Relaxed structures: I4/mmm Ba3In2O6(001) on F-43m AlSb(110)

3 cells of Ba3In2O6(001) on 2 of AlSb(110), with [010] along [1-10]; the film is strained by +4.0% and −2.0% in the plane and −0.4% along its normal. The learned potential PET-MAD placed the film on the substrate, for up to three pairs of terminations. DFT then relaxed up to 6 Å on each side of the interface, with the rest of the substrate held and the rest of the film rigid, and the same atoms of each slab alone.

The interface (22 Al, 27 Ba, 18 In, 54 O and 22 Sb atoms), relaxed in r2SCAN+rVV10:
143
Lattice="4.3594 0 0 0 12.3304 0 0 0 67.2" pbc="T T F"
Sb 2.175 1.735 6.525
Sb 2.175 7.9 6.525
Al 4.353 0.486 7.335
Al 4.353 6.652 7.335
Al 2.182 3.056 8.852
Al 2.182 9.221 8.852
Sb 0.002 4.606 8.991
Sb 0.002 10.772 8.991
Sb 2.181 1.57 11.105
Sb 2.181 7.736 11.105
Al 4.359 0.02 11.151
Al 4.359 6.186 11.151
Al 2.18 3.083 13.308
Sb 0 4.624 13.308
Al 2.18 9.248 13.308
Sb 0 10.789 13.308
Al 0 0 15.488
Sb 2.18 1.541 15.488
Al 0 6.165 15.488
Sb 2.18 7.707 15.488
Al 2.18 3.083 17.667
Sb 0 4.624 17.667
Al 2.18 9.248 17.667
Sb 0 10.789 17.667
Al 0 0 19.847
Sb 2.18 1.541 19.847
Al 0 6.165 19.847
Sb 2.18 7.707 19.847
Al 2.18 3.083 22.027
Sb 0 4.624 22.027
Al 2.18 9.248 22.027
Sb 0 10.789 22.027
Sb 2.178 7.594 24.089
Al 4.357 0.034 24.229
Sb 2.178 1.566 24.167
Al 4.358 6.052 24.325
Al 2.176 9.308 26.073
Al 2.176 3.045 26.38
Sb 4.356 10.798 26.392
Sb 4.356 4.605 26.678
Sb 2.174 1.105 28.184
Sb 2.175 7.89 28.206
Al 4.354 6.603 28.702
Al 4.353 12.07 28.896
O 4.353 6.134 30.394
Ba 2.173 4.49 30.525
O 4.353 11.441 30.56
O 4.352 2.916 30.954
Ba 2.172 9.322 31.175
Ba 2.172 1.094 31.456
In 4.352 6.898 32.415
O 2.172 7.118 32.612
O 4.352 9.094 32.818
In 4.352 11.244 32.833
In 4.352 3.123 32.99
O 2.172 11.211 33.086
O 2.172 3.049 33.229
O 4.352 0.952 33.324
O 4.352 5.151 33.508
Ba 2.172 5.119 34.991
Ba 2.172 9.111 34.966
Ba 2.172 0.965 35.08
O 4.352 0.954 36.681
O 4.352 5.064 36.681
O 4.352 9.174 36.681
O 2.172 3.009 36.846
O 2.172 7.119 36.846
O 2.172 11.229 36.846
In 4.351 3.009 37.155
In 4.351 7.119 37.155
In 4.351 11.229 37.155
Ba 2.172 0.954 38.892
Ba 2.172 5.064 38.892
Ba 2.172 9.174 38.892
O 4.352 3.009 39.231
O 4.352 7.119 39.231
O 4.352 11.23 39.231
O 2.172 0.954 41.427
O 2.172 5.064 41.427
O 2.172 9.174 41.427
Ba 4.351 3.009 41.766
Ba 4.351 7.119 41.766
Ba 4.351 11.229 41.766
In 2.172 0.954 43.504
In 2.172 5.064 43.504
In 2.172 9.174 43.504
O 4.352 0.954 43.813
O 4.352 5.064 43.813
O 4.352 9.175 43.813
O 2.173 3.009 43.977
O 2.173 7.119 43.977
O 2.173 11.229 43.977
Ba 4.352 3.009 45.691
Ba 4.352 7.119 45.691
Ba 4.352 11.229 45.691
O 2.172 3.009 47.406
O 2.172 7.119 47.406
O 2.172 11.229 47.406
O 4.352 0.954 47.57
O 4.352 5.064 47.57
O 4.352 9.174 47.57
In 2.172 0.954 47.879
In 2.172 5.064 47.879
In 2.172 9.174 47.879
Ba 4.351 3.009 49.616
Ba 4.351 7.119 49.616
Ba 4.351 11.229 49.616
O 2.172 0.954 49.955
O 2.172 5.064 49.955
O 2.172 9.175 49.955
O 4.351 3.009 52.152
O 4.351 7.119 52.152
O 4.351 11.229 52.152
Ba 2.172 0.954 52.49
Ba 2.172 5.064 52.49
Ba 2.172 9.174 52.49
In 4.351 3.009 54.228
In 4.351 7.119 54.228
In 4.351 11.229 54.228
O 2.172 3.009 54.538
O 2.172 7.119 54.538
O 2.172 11.23 54.538
O 4.352 0.954 54.701
O 4.352 5.064 54.701
O 4.352 9.174 54.701
Ba 2.171 0.953 56.422
Ba 2.171 5.063 56.422
Ba 2.171 9.173 56.422
O 4.352 0.955 58.106
O 4.352 5.065 58.106
O 4.352 9.175 58.106
O 2.171 3.009 58.337
O 2.171 7.119 58.337
O 2.171 11.229 58.337
In 4.351 3.011 58.62
In 4.351 7.121 58.62
In 4.351 11.231 58.62
Ba 2.174 0.952 60.351
Ba 2.174 5.062 60.351
Ba 2.174 9.172 60.351
O 4.346 3.017 60.672
O 4.346 7.127 60.672
O 4.346 11.237 60.672

The strained slab of I4/mmm Ba3In2O6(001) alone (27 Ba, 18 In and 54 O atoms), relaxed in r2SCAN+rVV10:
99
Lattice="4.3594 0 0 0 12.3304 0 0 0 43.2" pbc="T T F"
O 4.183 3.029 6.639
O 4.183 7.138 6.639
O 4.18 11.248 6.637
Ba 2.331 0.964 6.953
Ba 2.331 5.073 6.953
Ba 2.331 9.183 6.953
In 0.03 3.021 8.68
In 0.029 7.131 8.68
In 0.029 11.241 8.679
O 2.179 3.021 8.968
O 2.178 7.131 8.967
O 2.177 11.241 8.968
O 4.34 0.966 9.181
O 4.34 5.077 9.182
O 4.34 9.186 9.182
Ba 2.174 0.967 10.877
Ba 2.175 5.077 10.877
Ba 2.175 9.187 10.877
O 4.352 0.967 12.588
O 4.352 5.077 12.588
O 4.352 9.187 12.588
O 2.171 3.022 12.752
O 2.171 7.132 12.752
O 2.171 11.242 12.752
In 4.351 3.022 13.061
In 4.351 7.132 13.061
In 4.351 11.242 13.061
Ba 2.171 0.967 14.798
Ba 2.171 5.077 14.798
Ba 2.171 9.187 14.798
O 4.351 3.022 15.137
O 4.351 7.133 15.137
O 4.351 11.243 15.137
O 2.171 0.967 17.334
O 2.171 5.077 17.334
O 2.171 9.187 17.334
Ba 4.351 3.022 17.672
Ba 4.351 7.132 17.672
Ba 4.351 11.242 17.672
In 2.171 0.967 19.41
In 2.171 5.077 19.41
In 2.171 9.187 19.41
O 4.351 0.967 19.72
O 4.351 5.077 19.72
O 4.351 9.188 19.72
O 2.172 3.022 19.883
O 2.172 7.132 19.883
O 2.172 11.242 19.883
Ba 4.351 3.022 21.597
Ba 4.351 7.132 21.597
Ba 4.351 11.242 21.597
O 2.172 3.022 23.312
O 2.172 7.132 23.312
O 2.172 11.242 23.312
O 4.351 0.967 23.476
O 4.351 5.077 23.476
O 4.351 9.187 23.476
In 2.171 0.967 23.785
In 2.171 5.077 23.785
In 2.171 9.187 23.785
Ba 4.351 3.022 25.522
Ba 4.351 7.132 25.522
Ba 4.351 11.242 25.522
O 2.172 0.967 25.861
O 2.172 5.077 25.861
O 2.172 9.188 25.861
O 4.351 3.022 28.058
O 4.351 7.132 28.058
O 4.351 11.242 28.058
Ba 2.171 0.967 28.397
Ba 2.171 5.077 28.397
Ba 2.171 9.187 28.397
In 4.351 3.022 30.134
In 4.351 7.132 30.134
In 4.351 11.242 30.134
O 2.171 3.022 30.444
O 2.171 7.132 30.444
O 2.171 11.243 30.444
O 4.352 0.967 30.607
O 4.352 5.077 30.607
O 4.352 9.187 30.607
Ba 2.171 0.966 32.328
Ba 2.171 5.076 32.328
Ba 2.171 9.186 32.328
O 4.351 0.968 34.012
O 4.351 5.078 34.012
O 4.351 9.188 34.012
O 2.17 3.022 34.244
O 2.17 7.132 34.244
O 2.17 11.242 34.244
In 4.351 3.024 34.527
In 4.351 7.134 34.527
In 4.351 11.244 34.527
Ba 2.173 0.965 36.257
Ba 2.173 5.075 36.257
Ba 2.173 9.185 36.257
O 4.345 3.03 36.579
O 4.345 7.14 36.579
O 4.345 11.25 36.579
